Orthorhombic YTiNi from first principles

This crystal was modelled from ScTiNi (Pnma; itself a constructed crystal) by replacing Sc by Y.

Method
Structure relaxed by r2SCAN in a DFT program. Relaxed separately: the hybrid HSE12s, PBEsol and the machine-learned potential SevenNet-l3i5.

Computing times, on virtual CPUs of a shared AMD EPYC server
Method | k-points | One run
r2SCAN | 5×7×4 | 68 s on 1 CPU
PBEsol | 5×7×4 | 48 s on 1 CPU
r2SCAN+rVV10 | 5×7×4 | 46 s on 1 CPU
HSE12s | 5×7×4 | 58 s on 8 CPUs
SevenNet-l3i5 | n/a | under 1 s on 1 CPU
One run is the wall time to compute the 12-atom cell from scratch, at fixed geometry with those k-points, plus any analysis of its bands, orbitals and charges, which differs between methods.

The properties listed below are for a state with no moment on Ni. HSE12s tends to make a metal's bands too wide and its moments too large, so a GGA is often nearer to measurement. HSE12s is a refit of the screened hybrid HSE06, with more exact exchange of half the range. The density of states is a broadened average over interpolated bands, and can be 20% or more from the value at the Fermi level itself.

Structure
data_YTiNi
_symmetry_space_group_name_H-M 'Pnma'
_symmetry_Int_Tables_number 62
_cell_length_a 6.884
_cell_length_b 4.447
_cell_length_c 7.466
_cell_angle_alpha 90
_cell_angle_beta 90
_cell_angle_gamma 90
loop_
_atom_site_label
_atom_site_fract_x
_atom_site_fract_y
_atom_site_fract_z
Y1 0.0346 0.25 0.8273
Ti1 0.1312 0.25 0.4198
Ni1 0.2913 0.25 0.0984

Properties
Property | r2SCAN | HSE12s | PBEsol | SevenNet-l3i5
Formation energy (eV/atom) | −0.259 | n/a | −0.266 | −0.305
Volume per atom (Å³) | 19.04 | 19.06 | 18.41 | 19.41
Bulk modulus (GPa) | 92 | n/a | 94 | 93
Density of states within 0.4 eV of E_F (states/eV per atom) | 0.91 | 0.65 | 1.05 | n/a
Shear modulus (GPa) | 23 | n/a | 25 | 17
Debye temperature from elasticity (K) | 253 | n/a | 262 | 218
Highest phonon at Γ (cm⁻¹) | n/a | n/a | 259 | 229

It has no band gap in r2SCAN, and the states at the Fermi level are mainly Ti d and Y d. It has none in HSE12s either.

Stability
At 0 K, PBEsol finds no imaginary vibration at the zone centre.